Relaxed structures: P63mc CdSe(11-20) on I-42d SiO2(100)

2 cells of CdSe(11-20) on 3 of SiO2(100), with [0001] along [001]; the film is strained by +3.5% and −2.2% in the plane and −0.4% along its normal. The learned potential PET-MAD placed the film on the substrate, for up to three pairs of terminations. DFT then relaxed up to 6 Å on each side of the interface, with the rest of the substrate held and the rest of the film rigid, and the same atoms of each slab alone.

The interface (44 Cd, 96 O, 44 Se and 48 Si atoms), relaxed in r2SCAN+rVV10:
232
Lattice="0 7.2981 0 -14.6569 0 0 0 0 56" pbc="T T F"
O -10.569 0.757 6.974
O -5.684 0.757 6.974
O -0.798 0.757 6.974
O -13.589 2.741 7.649
O -8.704 2.741 7.649
O -3.818 2.741 7.649
Si -9.939 1.635 8.033
Si -5.054 1.635 8.033
Si -0.168 1.635 8.033
Si -12.487 3.279 8.612
Si -7.601 3.279 8.612
Si -2.716 3.279 8.612
O -11.031 2.753 8.762
O -6.146 2.753 8.762
O -1.26 2.753 8.762
O -14.115 1.015 9.41
O -9.229 1.015 9.41
O -4.343 1.015 9.41
O -12.794 4.591 9.432
O -7.909 4.591 9.432
O -3.023 4.591 9.432
O -10.913 6.358 10.089
O -6.028 6.358 10.089
O -1.142 6.358 10.089
Si -14.616 0.046 10.597
Si -9.73 0.046 10.597
Si -4.845 0.046 10.597
Si -12.168 5.525 10.641
Si -7.282 5.525 10.641
Si -2.396 5.525 10.641
O -13.365 6.47 11.132
O -8.48 6.47 11.132
O -3.594 6.47 11.132
O -10.299 0.913 11.837
O -5.414 0.913 11.837
O -0.528 0.913 11.837
O -11.689 4.554 11.83
O -6.803 4.554 11.83
O -1.917 4.554 11.83
O -13.435 2.737 12.536
O -8.55 2.737 12.536
O -3.664 2.737 12.536
Si -9.771 1.825 13.063
Si -4.886 1.825 13.063
Si 0 1.825 13.063
Si -12.214 3.649 13.063
Si -7.329 3.649 13.063
Si -2.443 3.649 13.063
O -10.993 2.737 13.59
O -6.107 2.737 13.59
O -1.221 2.737 13.59
O -14.13 0.912 14.284
O -9.244 0.912 14.284
O -4.359 0.912 14.284
O -12.741 4.561 14.284
O -7.856 4.561 14.284
O -2.97 4.561 14.284
O -10.993 6.386 14.979
O -6.107 6.386 14.979
O -1.221 6.386 14.979
Si -9.771 0 15.506
Si -4.886 0 15.506
Si 0 0 15.506
Si -12.214 5.474 15.506
Si -7.329 5.474 15.506
Si -2.443 5.474 15.506
O -13.435 6.386 16.033
O -8.55 6.386 16.033
O -3.664 6.386 16.033
O -10.299 0.912 16.727
O -5.413 0.912 16.727
O -0.527 0.912 16.727
O -11.687 4.561 16.727
O -6.801 4.561 16.727
O -1.916 4.561 16.727
O -13.435 2.737 17.421
O -8.55 2.737 17.421
O -3.664 2.737 17.421
Si -9.771 1.825 17.949
Si -4.886 1.825 17.949
Si 0 1.825 17.949
Si -12.214 3.649 17.949
Si -7.329 3.649 17.949
Si -2.443 3.649 17.949
O -10.993 2.737 18.476
O -6.107 2.737 18.476
O -1.221 2.737 18.476
O -14.13 0.912 19.17
O -9.244 0.912 19.17
O -4.359 0.912 19.17
O -12.741 4.561 19.17
O -7.856 4.561 19.17
O -2.97 4.561 19.17
O -10.993 6.386 19.864
O -6.107 6.386 19.864
O -1.221 6.386 19.864
Si -9.771 0 20.391
Si -4.886 0 20.391
Si 0 0 20.391
Si -12.214 5.474 20.391
Si -7.329 5.474 20.391
Si -2.443 5.474 20.391
O -13.425 6.399 20.92
O -8.547 6.385 20.909
O -3.679 6.368 20.913
O -5.355 0.942 21.625
O -0.58 0.891 21.578
O -6.902 4.463 21.556
O -11.716 4.551 21.613
O -10.181 0.908 21.687
O -1.867 4.667 21.671
O -3.426 2.684 22.105
O -13.196 2.433 22.195
Si -4.715 1.94 22.726
Si -14.517 1.699 22.761
O -8.373 2.529 22.761
Si -12.192 3.555 22.788
Si -2.248 3.567 22.788
Si -7.221 3.654 22.91
Si -9.76 1.734 23.025
O -0.935 2.771 23.237
O -5.834 2.943 23.287
O -10.888 2.829 23.384
O -14.135 0.668 23.938
O -12.958 4.335 23.981
O -7.576 4.724 24.049
O -4.196 1.209 24.059
O -2.75 4.128 24.205
O -9.683 0.773 24.336
O -6.404 7.088 24.63
O -11.082 5.891 24.778
O -4.037 6.128 24.838
O -1.378 6.32 24.899
Si -4.88 0.161 25.066
Si -2.666 5.372 25.215
Si -7.134 5.742 25.217
Si -12.447 5.136 25.296
Si -0.082 7.242 25.255
Si -10.026 6.926 25.426
O -13.569 6.245 25.762
O -8.588 6.255 25.817
O -6.308 5.131 26.443
Se -0.752 1.633 26.616
O -12.236 4.251 26.602
O -2.788 4.995 26.777
Cd -4.666 3.767 27.051
Se -4.771 0.981 27.183
Se -8.552 2.959 27.191
Se -10.823 0.055 27.542
Cd -11.077 2.702 27.638
Cd -2.412 7.078 27.738
Cd -8.21 5.348 27.97
Cd -12.771 5.615 28.367
Cd -14.468 1.78 29.223
Se -0.405 6.507 29.402
Cd -7.597 2.325 29.504
Se -5.13 3.396 29.684
Se -12.459 3.305 29.775
Se -7.661 6.961 29.847
Cd -5.411 5.868 30.304
Se -1.234 2.941 31.437
Se -11.508 6.713 31.442
Cd -11.17 1.981 31.746
Cd -3.734 2.27 31.687
Se -8.804 3.183 31.71
Cd -1.223 5.555 31.713
Cd -9.102 5.845 31.844
Se -3.619 6.881 31.794
Cd -7.525 2.184 33.792
Cd -0.196 2.184 33.792
Se -12.391 3.153 33.791
Se -5.062 3.153 33.791
Cd -12.401 5.833 33.792
Cd -5.073 5.833 33.792
Se -7.536 6.802 33.792
Se -0.207 6.802 33.792
Cd -11.189 2.184 35.948
Cd -3.861 2.184 35.948
Se -8.727 3.153 35.947
Se -1.398 3.153 35.947
Cd -8.737 5.833 35.948
Cd -1.409 5.833 35.948
Se -11.2 6.802 35.949
Se -3.872 6.802 35.949
Cd -7.525 2.184 38.105
Cd -0.196 2.184 38.105
Se -12.391 3.153 38.104
Se -5.062 3.153 38.104
Cd -12.401 5.833 38.105
Cd -5.073 5.833 38.105
Se -7.536 6.802 38.105
Se -0.207 6.802 38.105
Cd -11.189 2.184 40.261
Cd -3.861 2.184 40.261
Se -8.727 3.153 40.26
Se -1.398 3.153 40.26
Cd -8.737 5.833 40.261
Cd -1.409 5.833 40.261
Se -11.2 6.802 40.262
Se -3.872 6.802 40.262
Cd -7.525 2.184 42.418
Cd -0.196 2.184 42.418
Se -12.391 3.153 42.417
Se -5.062 3.153 42.417
Cd -12.401 5.833 42.418
Cd -5.073 5.833 42.418
Se -7.536 6.802 42.418
Se -0.207 6.802 42.418
Cd -11.178 2.148 44.529
Cd -3.85 2.148 44.529
Cd -8.746 5.798 44.53
Cd -1.418 5.798 44.53
Se -8.714 3.123 44.589
Se -1.386 3.123 44.589
Se -11.214 6.771 44.591
Se -3.886 6.771 44.591
Se -12.363 3.107 46.704
Se -5.034 3.107 46.704
Se -7.569 6.758 46.709
Se -0.241 6.758 46.709
Cd -7.515 2.168 46.789
Cd -0.186 2.168 46.789
Cd -12.415 5.814 46.786
Cd -5.086 5.814 46.786
Cd -10.771 1.774 48.325
Cd -3.443 1.774 48.325
Cd -9.158 5.427 48.331
Cd -1.829 5.427 48.331
Se -8.618 3.01 49.016
Se -1.289 3.01 49.016
Se -11.314 6.656 49.015
Se -3.986 6.656 49.015

The strained slab of P63mc CdSe(11-20) alone (44 Cd and 44 Se atoms), relaxed in r2SCAN+rVV10:
88
Lattice="0 7.2981 0 -14.6569 0 0 0 0 35.84" pbc="T T F"
Se -8.626 3.018 7.009
Se -1.297 3.018 7.009
Se -11.323 6.664 7.009
Se -3.995 6.664 7.009
Cd -10.779 1.782 7.699
Cd -3.451 1.782 7.699
Cd -9.166 5.435 7.694
Cd -1.838 5.435 7.694
Cd -7.524 2.175 9.235
Cd -0.195 2.175 9.235
Cd -12.423 5.823 9.239
Cd -5.094 5.823 9.239
Se -12.372 3.116 9.319
Se -5.044 3.116 9.319
Se -7.577 6.766 9.317
Se -0.249 6.766 9.317
Se -8.723 3.131 11.436
Se -1.395 3.131 11.436
Se -11.223 6.779 11.436
Se -3.894 6.779 11.436
Cd -11.187 2.156 11.493
Cd -3.859 2.156 11.493
Cd -8.755 5.806 11.495
Cd -1.427 5.806 11.495
Cd -7.534 2.192 13.607
Cd -0.206 2.192 13.607
Se -12.4 3.161 13.606
Se -5.072 3.161 13.606
Cd -12.411 5.841 13.607
Cd -5.082 5.841 13.607
Se -7.545 6.81 13.608
Se -0.217 6.81 13.608
Cd -11.198 2.192 15.764
Cd -3.87 2.192 15.764
Se -8.736 3.161 15.763
Se -1.407 3.161 15.763
Cd -8.746 5.841 15.764
Cd -1.418 5.841 15.764
Se -11.21 6.81 15.764
Se -3.881 6.81 15.764
Cd -7.534 2.192 17.92
Cd -0.206 2.192 17.92
Se -12.4 3.161 17.919
Se -5.072 3.161 17.919
Cd -12.411 5.841 17.92
Cd -5.082 5.841 17.92
Se -7.545 6.81 17.921
Se -0.217 6.81 17.921
Cd -11.198 2.192 20.076
Cd -3.87 2.192 20.076
Se -8.736 3.161 20.076
Se -1.407 3.161 20.076
Cd -8.746 5.841 20.076
Cd -1.418 5.841 20.076
Se -11.21 6.81 20.077
Se -3.881 6.81 20.077
Cd -7.534 2.192 22.233
Cd -0.206 2.192 22.233
Se -12.4 3.161 22.232
Se -5.072 3.161 22.232
Cd -12.411 5.841 22.233
Cd -5.082 5.841 22.233
Se -7.545 6.81 22.234
Se -0.217 6.81 22.234
Cd -11.188 2.155 24.345
Cd -3.859 2.155 24.345
Cd -8.756 5.806 24.346
Cd -1.427 5.806 24.346
Se -8.723 3.131 24.404
Se -1.395 3.131 24.404
Se -11.224 6.779 24.406
Se -3.895 6.779 24.406
Se -12.372 3.115 26.519
Se -5.044 3.115 26.519
Se -7.579 6.766 26.524
Se -0.25 6.766 26.524
Cd -7.524 2.175 26.605
Cd -0.196 2.175 26.605
Cd -12.424 5.822 26.602
Cd -5.096 5.822 26.602
Cd -10.781 1.781 28.14
Cd -3.452 1.781 28.14
Cd -9.167 5.435 28.146
Cd -1.839 5.435 28.146
Se -8.627 3.018 28.831
Se -1.299 3.018 28.831
Se -11.324 6.663 28.831
Se -3.995 6.663 28.831
